Relaxed structures: amorphous SiO2/HfO2 with an oxide layer of 50% B and 50% Te

Each slab has the added oxide between SiO2 below and HfO2 above. Learned potentials melted, quenched and relaxed it. DFT then relaxed only its middle, for up to 12 steps.

A slab (B4Hf24O110Si24Te4), relaxed in r2SCAN:
166
Lattice="10.5 0 0 0 10.5 0 0 0 29" pbc="T T F"
O 6.327 1.685 5.147
O 8.274 3.358 5.065
O 5.627 4.313 5.381
O 10.084 5.055 5.475
O 4.597 10.316 5.507
O 1.891 0.118 5.606
Si 6.782 3.162 5.637
O 0.167 2.249 5.78
Si 9.652 3.538 5.921
O 1.067 7.062 5.927
O 9.02 7.674 5.947
O 9.786 10.264 5.906
O 7.184 9.766 6.009
Si 5.993 0.391 6.075
O 3.271 8.268 6.146
O 3.303 5.57 6.222
Si 3.222 9.884 6.227
Si 0.534 0.724 6.309
Si 10.114 6.482 6.285
Si 8.67 9.215 6.437
Si 4.653 4.762 6.646
Si 2.508 6.942 6.639
O 6.888 3.154 7.265
O 4.352 3.371 7.483
O 9.363 3.619 7.505
O 5.704 0.952 7.598
O 5.41 5.811 7.612
O 3.261 10.345 7.779
O 0.81 0.624 7.939
O 9.987 6.098 7.877
Si 5.638 2.513 8.072
O 8.748 9.251 8.059
O 2.224 7.022 8.231
Si 9.175 4.836 8.543
O 6.569 7.898 8.557
Si 2.168 0.381 8.828
O 7.698 5.417 8.807
Si 6.348 6.304 8.812
Si 7.793 8.766 9.289
O 2.859 1.732 9.465
O 5.411 2.366 9.678
Si 2.089 7.068 9.803
O 9.848 4.373 9.9
O 0.642 7.757 9.949
O 1.805 10.028 10.12
O 5.606 6.023 10.253
O 7.272 9.962 10.256
O 8.583 7.781 10.355
Si 4.14 1.678 10.476
O 1.995 5.608 10.493
O 3.268 7.984 10.483
O 4.251 0.055 10.899
B 9.875 3.594 11.019
Si 10.034 7.666 11.088
Si 3.014 9.485 11.059
O 8.84 2.768 11.276
O 3.825 2.497 11.843
O 0.46 3.763 11.838
Si 1.085 5.267 11.806
O 10.255 6.253 11.853
Si 7.246 10.343 11.86
O 6.691 1.414 12.087
Te 6.255 6.034 12.061
O 10.31 8.866 12.125
O 8.727 0.343 12.434
Si 8.25 1.919 12.533
O 5.768 4.309 12.59
O 2.452 9.411 12.576
O 6.571 9.18 12.725
O 4.858 7.016 12.765
O 2.045 5.549 13.048
Si 0.954 9.123 13.236
Te 4.754 2.823 13.523
O 8.481 2.688 13.9
O 1.085 7.734 14.058
Hf 5.525 8.335 14.27
O 0.643 10.267 14.316
O 3.473 3.631 14.445
Si 1.812 6.328 14.441
O 6.702 6.958 14.92
O 5.859 10.145 15.214
O 0.721 5.512 15.3
O 3.131 6.65 15.284
O 7.531 4.911 15.755
B 6.54 5.835 15.761
Te 9.18 10.294 15.799
Hf 8.616 3.277 15.862
O 4.536 8.543 16.11
Te 1.99 9.489 16.055
O 9.939 1.485 16.242
O 7.285 1.961 16.347
B 5.223 9.768 16.359
O 2.698 0.653 16.515
B 0.884 4.961 16.546
O 5.415 5.711 16.52
O 0.018 3.943 16.834
O 0.147 9.448 16.778
Hf 3.783 6.663 17.224
O 8.085 10.033 17.302
O 1.847 5.459 17.414
O 5.154 10.378 17.581
O 2.435 8.459 17.72
O 2.006 2.952 18.116
O 8.642 3.169 18.084
Hf 0.113 2.026 18.201
O 5.255 2.542 18.209
O 8.318 7.57 18.156
Hf 3.43 1.519 18.294
Hf 7.222 1.579 18.323
O 5.485 7.591 18.309
O 1.411 0.576 18.77
Si 6.957 7.054 18.801
O 9.221 0.811 19.037
O 3.804 5.393 18.966
O 6.989 5.481 19.244
Hf 8.697 9.362 19.322
Hf 1.885 4.508 19.385
O 0.087 5.5 19.52
Hf 5.193 9.35 19.517
O 6.868 0.003 19.596
Hf 5.274 4.046 19.553
Hf 8.956 4.465 19.628
Hf 1.88 9.326 19.577
O 3.671 0.17 19.713
O 0.02 8.615 19.938
O 7.045 2.97 20.033
O 0.046 3.056 19.98
O 3.542 3.033 20.061
O 7.002 8.081 20.11
O 3.521 8.165 20.085
O 1.788 4.173 21.676
O 5.29 4.177 21.677
O 8.781 4.177 21.678
O 1.788 9.421 21.671
O 5.289 9.425 21.673
O 8.78 9.426 21.672
O 1.791 1.646 21.867
O 5.293 1.648 21.872
O 8.791 1.65 21.87
O 1.791 6.895 21.869
O 5.291 6.898 21.873
O 8.79 6.898 21.87
Hf 0.041 2.761 22.158
Hf 3.542 2.762 22.158
Hf 7.041 2.766 22.161
Hf 0.041 8.01 22.154
Hf 3.543 8.011 22.155
Hf 7.04 8.015 22.158
Hf 1.791 0.174 23.254
Hf 5.292 0.175 23.258
Hf 8.79 0.176 23.256
Hf 1.791 5.425 23.259
Hf 5.292 5.426 23.262
Hf 8.789 5.427 23.262
O 0.04 4.131 23.629
O 3.541 4.13 23.632
O 7.039 4.133 23.64
O 0.038 9.38 23.624
O 3.54 9.38 23.627
O 7.039 9.382 23.634
O 0.042 1.321 23.683
O 3.541 1.321 23.684
O 7.042 1.323 23.685
O 0.042 6.573 23.684
O 3.54 6.573 23.686
O 7.042 6.574 23.687

A slab (B4Hf24O110Si24Te4), relaxed in r2SCAN:
166
Lattice="10.5 0 0 0 10.5 0 0 0 30" pbc="T T F"
O 10.432 10.447 5.355
O 2.629 0.649 5.456
O 0.204 5.222 5.453
O 7.85 9.579 5.478
O 0.784 2.546 5.633
O 2.8 4.302 5.573
O 8.093 5.905 5.644
O 5.471 4.987 5.685
O 6.049 7.687 5.837
O 9.876 7.841 5.806
Si 1.084 0.961 5.937
O 5.212 10.276 5.852
Si 1.238 4.073 6.034
Si 9.383 9.387 6.048
O 4.524 2.376 6.168
Si 6.55 6.152 6.151
Si 9.622 6.257 6.154
Si 6.425 9.243 6.236
Si 4.026 0.804 6.324
Si 4.257 4.004 6.268
O 1.032 0.646 7.524
O 1.184 4.244 7.646
O 6.723 6.075 7.745
O 9.28 9.691 7.653
O 4.113 4.438 7.825
O 9.85 6.064 7.772
O 6.734 9.429 7.838
O 3.598 0.367 7.858
Si 2.177 0.593 8.646
Si 8.024 10.09 8.602
O 7.815 1.216 8.692
Si 0.467 5.274 8.666
O 5.628 2.714 8.972
Si 6.329 6.5 9.245
Si 4.725 4.029 9.255
O 1.632 6.226 9.309
O 2.19 1.985 9.404
O 5.322 7.756 9.588
Si 6.941 2.126 9.744
O 1.92 9.891 9.688
O 10.42 4.408 9.922
O 5.592 5.213 9.883
O 7.678 6.697 10.11
O 8.004 9.475 10.078
O 7.808 3.356 10.407
O 3.635 3.789 10.426
Si 2.759 2.493 10.812
Si 1.912 6.624 10.869
O 6.427 1.24 11.001
Si 4.766 7.911 11.133
Si 1.178 9.487 11.073
O 3.449 6.959 11.22
O 1.007 7.907 11.158
O 10.202 10.064 11.159
Si 0.478 4.161 11.44
Si 8.741 9.505 11.52
O 3.662 1.421 11.583
O 1.472 2.911 11.672
Si 7.496 6.86 11.722
O 4.417 9.403 11.657
Si 8.104 3.846 11.94
O 1.343 5.466 11.85
O 5.982 7.351 12.062
O 8.566 8.01 12.165
O 9.676 3.832 12.313
O 7.641 5.356 12.329
O 1.995 10.033 12.332
Si 3.519 0.034 12.443
O 8.196 0.135 12.516
Si 6.972 1.177 12.543
O 7.391 2.736 12.901
O 5.977 0.596 13.611
Te 4.339 3.944 13.909
O 3.704 0.444 13.985
B 4.949 0.949 14.544
O 2.685 3.815 14.743
O 5.054 2.456 14.843
O 5.174 5.222 14.992
O 4.369 8.191 15.445
O 9.561 0.136 15.551
B 8.273 0.205 15.934
O 5.025 0.427 15.905
Te 8.263 3.354 15.884
O 7.541 1.418 15.974
O 9.893 7.282 15.95
O 1.697 9.722 16.262
Hf 4.621 6.577 16.429
O 7.68 9.544 16.408
O 8.581 5.362 16.617
B 9.835 6.069 16.571
Hf 10.383 9.081 16.629
Hf 3.576 9.558 16.63
O 2.993 5.431 16.811
Te 2.286 3.619 16.88
O 6.77 3.575 16.991
O 9.608 2.836 17.119
O 0.409 5.487 17.174
Hf 5.681 1.685 17.424
O 3.956 2.952 17.522
O 5.93 6.859 17.876
O 3.479 7.817 17.865
O 4.306 0.194 18.226
O 0.732 7.957 18.245
O 9.398 9.757 18.354
O 7.164 0.715 18.485
B 9.44 2.886 18.506
Hf 7.365 5.565 18.465
Hf 1.844 6.294 18.501
Te 7.437 9.324 18.453
O 8.545 7.154 18.732
O 2.077 4.144 18.755
O 8.48 3.726 19.046
O 5.711 4.458 19.086
O 10.188 2.033 19.215
O 5.374 2.148 19.654
Hf 3.905 3.867 19.814
O 3.523 5.973 19.83
Hf 4.424 7.836 19.839
Hf 10.031 7.864 19.89
Hf 9.404 0.508 20.231
O 0.782 6.229 20.201
O 3.153 9.224 20.24
Hf 4.09 0.516 20.257
O 5.706 9.393 20.333
Hf 6.979 3.331 20.43
O 8.257 9.291 20.422
O 2.907 2.162 20.475
O 0.461 9.544 20.519
O 7.295 5.534 20.58
O 7.945 1.698 20.946
O 5.123 4.065 21.794
O 5.086 7.398 21.785
O 10.388 0.788 22.017
O 10.478 4.039 22.038
O 10.331 7.544 22.023
O 2.375 7.577 22.043
O 5.187 0.612 22.101
O 2.453 4.115 22.103
O 2.392 0.459 22.189
Hf 1.552 2.323 22.33
Hf 1.346 5.777 22.349
Hf 6.379 9.272 22.336
O 7.647 3.816 22.392
Hf 1.264 9.274 22.413
Hf 6.588 5.642 22.52
O 7.623 7.668 22.564
O 7.698 0.183 22.988
Hf 6.5 2.121 23.479
Hf 3.862 7.55 23.458
Hf 9.226 4.001 23.576
Hf 3.982 4.251 23.612
Hf 9.284 7.343 23.614
Hf 3.914 0.364 23.71
Hf 9.459 0.664 23.709
O 3.139 2.328 23.781
O 0.223 2.327 23.856
O 0.032 5.753 23.918
O 2.719 5.868 23.947
O 5.211 6.08 23.894
O 5.158 9.087 23.906
O 8.092 5.693 24.037
O 2.608 9.21 24.019
O 10.131 9.238 24.062
O 8.31 2.273 24.418
O 5.671 3.606 24.398
O 5.44 1.054 24.718

A slab (B4Hf24O110Si24Te4), relaxed in r2SCAN:
166
Lattice="10.5 0 0 0 10.5 0 0 0 30" pbc="T T F"
O 8.019 7.15 5.49
O 6.321 9.27 5.595
O 5.318 6.712 5.742
O 8.17 0.663 5.945
O 4.869 4.063 5.883
O 5.598 1.404 6.117
O 0.346 6.641 6.137
Si 6.573 7.713 6.068
O 3.066 2.214 6.295
Si 6.651 0.181 6.382
O 2.818 5.676 6.389
O 0.367 1.914 6.534
Si 4.449 5.534 6.483
Si 9.285 6.987 6.529
Si 4.62 2.615 6.615
O 8.524 3.012 6.715
Si 9.27 1.555 6.811
O 1.88 10.378 6.861
Si 1.857 1.486 7.092
Si 1.638 6.504 7.139
O 9.398 8.479 7.181
O 8.886 5.684 7.411
O 2.342 7.92 7.459
O 6.735 7.722 7.688
Si 8.494 4.187 7.827
O 6.513 10.289 7.98
O 9.37 0.597 8.134
O 4.791 5.529 8.078
Si 1.972 9.331 8.094
O 4.869 2.918 8.217
Si 9.541 9.507 8.437
O 7.057 4.287 8.527
O 1.124 5.967 8.606
O 2.27 1.735 8.68
Si 6.81 8.898 8.798
O 9.59 3.572 8.855
Si 5.484 4.293 8.872
O 0.569 9.319 8.93
O 3.149 9.835 9.086
O 8.321 9.059 9.427
Si 2.781 0.725 9.848
O 5.762 8.47 9.903
Si 0.957 6.08 10.25
Si 9.695 3.776 10.45
O 5.324 4.483 10.469
O 4.163 1.019 10.639
O 10.04 5.36 10.658
O 1.458 0.536 10.776
O 8.292 3.202 11.039
O 2.126 5.213 10.992
O 1.039 7.559 10.997
O 0.388 2.891 11.088
O 3.538 7.988 11.211
Si 5.131 8.133 11.332
Si 0.442 1.399 11.717
O 6.509 1.262 11.758
Si 5.039 0.553 11.946
O 9.345 0.962 11.863
O 5.727 6.729 11.912
Si 8.002 1.919 12.005
Si 5.424 5.111 11.968
Si 2.193 8.002 12.111
O 5.417 9.474 12.199
Si 2.465 5.224 12.59
O 4.024 4.826 12.729
O 6.559 4.409 12.876
O 2.147 9.354 13.017
O 3.966 0.864 13.143
O 1.221 1.29 13.118
O 2.261 6.752 13.152
O 7.861 2.498 13.505
O 1.523 4.261 13.467
Si 2.464 0.367 13.626
B 6.901 3.428 13.788
O 9.611 4.329 14.94
O 6.27 3.382 14.991
O 2.493 0.548 15.234
Te 0.892 4.375 15.332
Te 7.766 7.752 15.325
O 1.237 2.526 15.495
O 8.63 9.365 15.544
B 2.282 1.716 15.982
O 6.994 1.281 16.054
B 6.477 2.534 16.09
O 9.138 6.751 16.197
O 6.545 7.64 16.725
Hf 8.4 0.276 17.024
O 3.008 2.064 17.041
Te 8.491 5.064 17.058
O 9.798 1.547 17.192
Te 4.518 5.204 17.215
O 6.15 3.12 17.265
O 10.201 4.494 17.496
O 3.094 6.332 17.615
O 8.111 9.193 18.476
O 5.538 6.001 18.593
O 1.724 9.332 18.599
O 4.267 3.981 18.656
O 8.236 6.189 18.667
Hf 10.236 2.724 18.801
O 8.239 3.617 18.836
O 1.525 3.794 18.803
O 7.92 1.093 18.859
O 4.806 8.662 18.882
O 4.807 1.198 19.031
Hf 6.68 7.794 18.973
O 1.232 1.358 19.055
Hf 2.999 2.319 19.099
Hf 2.879 7.898 19.084
Hf 6.468 2.392 19.194
O 0.986 6.929 19.564
B 10.415 7.52 20.204
Hf 1.302 10.312 20.325
Hf 1.452 4.969 20.412
Hf 8.243 5.01 20.41
O 10.155 8.86 20.368
Hf 4.786 10.176 20.43
Hf 8.275 10.275 20.378
O 10.106 4.035 20.515
Hf 4.778 5.071 20.471
O 6.424 3.853 20.585
O 6.609 9.076 20.588
O 3.178 6.383 20.693
O 9.93 1.007 20.779
O 3.028 1.076 20.833
O 3.121 3.807 20.774
O 6.555 6.423 20.798
O 3.029 9.077 20.755
O 6.558 1.096 20.911
O 9.675 6.587 20.908
O 1.263 5.228 22.527
O 4.759 5.229 22.53
O 8.268 5.232 22.529
O 1.258 10.479 22.522
O 4.768 10.48 22.523
O 8.263 10.482 22.522
O 1.267 2.507 22.71
O 4.762 2.508 22.715
O 8.264 2.507 22.716
O 1.264 7.753 22.72
O 4.763 7.756 22.718
O 8.262 7.756 22.718
Hf 3.013 1.39 23.001
Hf 6.513 1.39 23.004
Hf 10.015 1.388 23.002
Hf 3.013 6.637 23.012
Hf 6.512 6.64 23.009
Hf 10.013 6.637 23.012
Hf 1.266 3.972 24.108
Hf 4.762 3.973 24.11
Hf 8.266 3.973 24.109
Hf 1.263 9.223 24.107
Hf 4.764 9.224 24.106
Hf 8.263 9.227 24.107
O 3.011 0.014 24.469
O 6.515 0.019 24.478
O 10.012 0.017 24.477
O 3.013 2.82 24.535
O 6.513 2.826 24.532
O 10.017 2.823 24.529
O 3.009 5.263 24.486
O 6.513 5.266 24.48
O 10.018 5.266 24.486
O 3.015 8.073 24.538
O 6.512 8.076 24.535
O 10.011 8.076 24.535

A slab (B4Hf24O110Si24Te4), relaxed in r2SCAN:
166
Lattice="10.5 0 0 0 10.5 0 0 0 30" pbc="T T F"
O 5.676 0.878 5.437
O 5.989 3.707 5.569
O 4.788 8.552 5.653
O 7.83 5.786 5.845
O 5.156 6.067 6.2
Si 5.959 2.256 6.319
Si 6.423 5.077 6.345
O -0.001 6.681 6.292
O 2.629 6.923 6.332
Si 5.198 10.013 6.256
Si 4.192 7.309 6.559
O 2.158 2.069 6.714
O 1.403 4.589 6.709
Si 8.938 6.659 6.7
O 8.448 8.192 6.693
O 8.978 0.225 6.928
O 7.445 2.252 6.943
O 3.774 10.405 6.925
Si 1.363 6.176 7.032
O 10.113 2.678 7.235
O 6.44 9.789 7.277
O 4.737 2.256 7.419
Si 1.163 3.161 7.395
Si 3.377 1.341 7.509
Si 8.837 1.728 7.54
Si 8.029 9.513 7.485
O 6.666 4.734 7.939
O 8.926 6.031 8.21
O 4.245 7.67 8.157
O 1.363 6.406 8.66
O 6.693 7.176 8.78
Si 7.486 5.762 8.894
O 2.813 1.052 9.007
O 1.645 3.34 8.951
O 8.643 1.626 9.148
O 8.263 9.516 9.096
Si 5.213 7.354 9.397
O 10.224 7.855 9.822
Si 2.49 2.352 9.916
Si 0.853 6.75 10.098
Si 9.318 9.087 10.244
O 4.965 6.084 10.272
O 3.886 3.02 10.412
O 7.814 5.295 10.363
O 4.558 8.651 10.361
Si 8.209 2.145 10.647
O 6.6 2.416 10.566
O 10.407 10.262 10.582
O 0.124 5.467 10.792
O 2.09 7.296 10.967
O 1.611 1.773 11.14
Si 9.133 5.021 11.228
Si 5.155 2.564 11.279
O 9.099 3.39 11.259
Si 3.263 8.372 11.289
Si 1.131 0.267 11.521
O 8.52 8.554 11.562
O 2.378 9.755 11.599
O 8.436 1.098 11.937
O 4.704 1.129 11.96
O 8.812 5.935 12.548
O 5.363 3.558 12.571
Si 8.235 7.454 12.715
O 3.854 7.918 12.76
O 6.623 7.396 12.94
O 0.416 0.548 12.988
Si 9.35 0.926 13.269
Si 4.913 0.639 13.471
Si 5.268 8.116 13.453
O 5.659 9.727 13.535
B 5.609 3.151 13.829
O 9.344 2.389 14.135
O 8.999 7.949 14.071
O 5.738 1.839 14.224
O 3.492 0.52 14.33
O 8.855 10.314 14.318
O 5.688 4.166 14.792
B 9.074 9.063 14.897
O 5.094 7.698 15.043
Te 0.141 2.841 15.515
Te 2.537 0.177 15.925
Te 6.76 8.344 15.914
O 9.034 8.872 16.229
O 7.898 4.423 16.28
O 10.169 4.538 16.273
Te 6.062 4.041 16.644
O 2.955 1.727 16.875
O 10.033 1.778 16.903
B 8.994 4.864 16.943
O 3.635 9.475 16.855
O 6.399 2.245 16.998
O 6.609 6.895 17.1
O 6.072 9.613 17.158
B 4.765 9.658 17.75
O 9.009 5.566 18.084
O 4.703 0.358 18.604
O 1.259 0.489 18.76
O 8.249 0.486 18.818
O 1.329 5.78 18.843
O 4.652 8.472 18.757
O 1.257 3.008 18.879
O 4.714 2.962 18.946
O 8.268 3.001 18.874
O 4.627 5.887 18.904
O 1.261 8.256 18.881
Hf 6.593 1.724 19.031
Hf 10.014 1.662 19.009
Hf 2.921 1.766 19.043
Hf 10.107 7.006 19.14
Hf 6.37 7.104 19.076
O 8.253 8.031 19.055
Hf 2.926 6.936 19.299
O 6.706 5.473 20.184
Hf 8.256 9.624 20.341
Hf 1.241 9.671 20.345
Hf 8.333 4.275 20.387
Hf 1.248 4.36 20.362
Hf 4.745 4.366 20.361
O 6.451 0.275 20.546
Hf 4.726 9.717 20.46
O 3.016 0.335 20.567
O 10.002 0.253 20.56
O 9.94 5.55 20.55
O 2.977 5.529 20.736
O 2.987 3.025 20.797
O 6.52 2.997 20.801
O 10.023 2.966 20.793
O 6.351 8.244 20.81
O 3.032 8.262 20.842
O 10.055 8.251 20.83
O 1.248 4.142 22.492
O 4.745 4.145 22.492
O 8.239 4.146 22.493
O 1.247 9.392 22.493
O 4.747 9.396 22.494
O 8.239 9.397 22.494
O 1.251 1.617 22.684
O 4.752 1.619 22.69
O 8.251 1.621 22.69
O 1.252 6.867 22.685
O 4.752 6.87 22.69
O 8.25 6.871 22.69
Hf 3.001 2.734 22.977
Hf 6.5 2.736 22.979
Hf 10.001 2.733 22.976
Hf 3.002 7.984 22.978
Hf 6.5 7.987 22.981
Hf 10.002 7.983 22.977
Hf 1.251 0.147 24.076
Hf 4.751 0.148 24.079
Hf 8.25 0.15 24.079
Hf 1.252 5.396 24.075
Hf 4.752 5.397 24.078
Hf 8.25 5.4 24.078
O 3.001 4.103 24.448
O 9.998 4.104 24.445
O 3.002 9.354 24.449
O 9.998 9.354 24.446
O 2.999 1.296 24.504
O 6.502 1.299 24.505
O 10.004 1.295 24.503
O 6.496 4.106 24.451
O 3.001 6.545 24.504
O 6.503 6.548 24.506
O 10.004 6.545 24.502
O 6.496 9.357 24.454

A slab (B4Hf24O110Si24Te4), relaxed in r2SCAN:
166
Lattice="10.5 0 0 0 10.5 0 0 0 29" pbc="T T F"
O 8.543 4.627 5.149
O 1.223 1.496 5.18
O 0.797 4.043 5.173
O 10.306 6.548 5.171
O 5.775 4.204 5.41
O 3.434 2.932 5.464
O 0.224 9.252 5.509
Si 10.056 5 5.653
Si 1.808 2.898 5.789
Si 1.114 0.074 5.961
Si 7.151 4.893 5.973
O 6.842 6.506 6.005
O 2.092 7.518 6.001
O 2.669 10.062 6.015
Si 0.482 7.724 6.053
O 4.549 8.046 6.311
Si 4.738 3.371 6.367
Si 3.081 8.616 6.649
Si 5.918 7.465 6.942
O 5.706 2.26 7.137
O 0.391 0.531 7.33
O 10.038 4.964 7.285
O 1.788 3.089 7.426
O 7.397 4.171 7.42
O 6.677 8.809 7.424
O 8.363 1.619 7.515
O 4.088 4.281 7.563
O 0.072 7.45 7.629
Si 7.131 2.637 7.904
Si 9.507 0.617 8.137
O 5.611 6.534 8.234
O 2.691 8.867 8.214
O 8.942 9.605 8.242
Si 2.647 4.184 8.299
O 1.87 5.605 8.288
Si 0.286 5.98 8.309
Si 7.537 9.067 8.77
O 6.915 2.653 9.505
O 9.774 1.155 9.62
O 7.813 7.606 9.578
O 2.758 3.664 9.793
O 10.228 5.99 9.762
Si 2.801 9.416 9.779
O 6.867 10.045 9.868
O 2.174 0.402 10.233
O 4.358 9.501 10.225
O 9.774 3.496 10.726
O 2.091 8.393 10.886
Si 5.651 10.129 10.933
Si 9.561 1.915 10.997
Si 10.104 5.029 11.02
Si 7.7 6.902 11.033
Si 6.671 2.325 11.055
O 5.512 1.208 11.26
Si 2.54 4.085 11.307
O 6.228 6.235 11.441
O 1.169 4.963 11.598
O 8.77 5.759 11.612
Si 1.83 1.139 11.665
O 8.087 1.763 11.659
O 3.837 4.934 11.819
O 0.234 1.319 11.942
O 6.188 3.632 11.864
O 2.455 2.625 12.007
O 7.881 8.186 12.016
Si 5.448 5.019 12.19
O 5.882 9.38 12.382
Te 2.435 7.674 12.695
O 2.441 0.22 12.831
B 6.867 8.546 12.842
O 0.651 8.051 13.201
O 5.365 5.228 13.805
O 1.704 5.843 14.059
O 9.034 6.93 14.104
O 6.829 7.982 14.099
O 3.055 8.764 14.217
Si 2.836 10.402 14.366
B 7.682 6.973 14.493
O 4.194 0.723 14.73
Te 2.466 4.274 14.764
O 0.992 3.081 14.884
B 5.98 5.273 15.051
O 7.229 5.874 15.144
Te 0.059 7.388 15.088
O 1.651 0.28 15.411
B 5.299 0.534 15.539
O 6.251 1.576 15.587
O 8.943 1.373 16.003
O 5.409 4.729 16.131
Hf 0.378 1.687 16.212
O 9.102 8.201 16.237
O 5.449 9.929 16.279
O 2.136 4.91 16.439
Si 7.48 1.718 16.636
O 7.602 3.125 17.472
O 0.236 3.092 17.771
O 0.727 0.627 17.935
O 7.128 0.713 17.911
Te 9.087 9.19 17.886
O 3.787 3.257 18.048
O 0.522 8.45 18.025
O 7.245 8.485 18.047
O 3.769 8.507 18.096
O 3.78 0.518 18.227
Hf 5.463 4.536 18.157
O 0.255 5.64 18.195
O 7.358 5.595 18.192
O 3.829 5.748 18.242
Hf 5.474 9.693 18.272
Hf 2.126 4.473 18.398
Hf 9.078 4.482 18.427
Hf 2.155 9.677 18.541
Hf 0.303 1.769 19.612
Hf 3.885 1.922 19.6
O 5.753 2.994 19.56
Hf 7.247 7.033 19.633
O 9.107 8.133 19.552
Hf 7.384 1.756 19.683
Hf 0.4 7.045 19.654
Hf 3.858 7.136 19.67
O 2.001 2.945 19.785
O 9.052 3.029 19.778
O 5.578 8.23 19.833
O 2.087 8.231 19.983
O 2.004 0.428 20.138
O 5.652 0.463 20.054
O 9.104 0.515 20.061
O 2.056 5.699 20.088
O 5.59 5.703 20.064
O 9.078 5.702 20.122
O 0.324 1.608 21.756
O 3.83 1.605 21.751
O 7.335 1.605 21.751
O 0.334 6.861 21.765
O 3.84 6.86 21.756
O 7.334 6.858 21.76
O 3.834 4.332 21.942
O 3.83 9.58 21.95
O 0.331 4.335 21.954
O 7.334 4.33 21.951
O 0.329 9.58 21.957
O 7.334 9.577 21.952
Hf 2.08 0.197 22.239
Hf 5.582 0.194 22.233
Hf 9.08 0.197 22.24
Hf 5.584 5.449 22.238
Hf 9.082 5.45 22.246
Hf 2.085 5.45 22.24
Hf 0.33 2.862 23.34
Hf 3.832 2.862 23.332
Hf 7.331 2.857 23.337
Hf 0.331 8.113 23.35
Hf 3.833 8.111 23.343
Hf 7.332 8.11 23.346
O 2.08 1.57 23.707
O 5.583 1.566 23.702
O 9.078 1.567 23.713
O 2.09 6.819 23.715
O 5.583 6.816 23.716
O 9.081 6.818 23.722
O 2.085 4.01 23.762
O 5.579 4.008 23.763
O 9.079 4.009 23.77
O 2.081 9.262 23.77
O 5.581 9.259 23.766
O 9.079 9.261 23.774
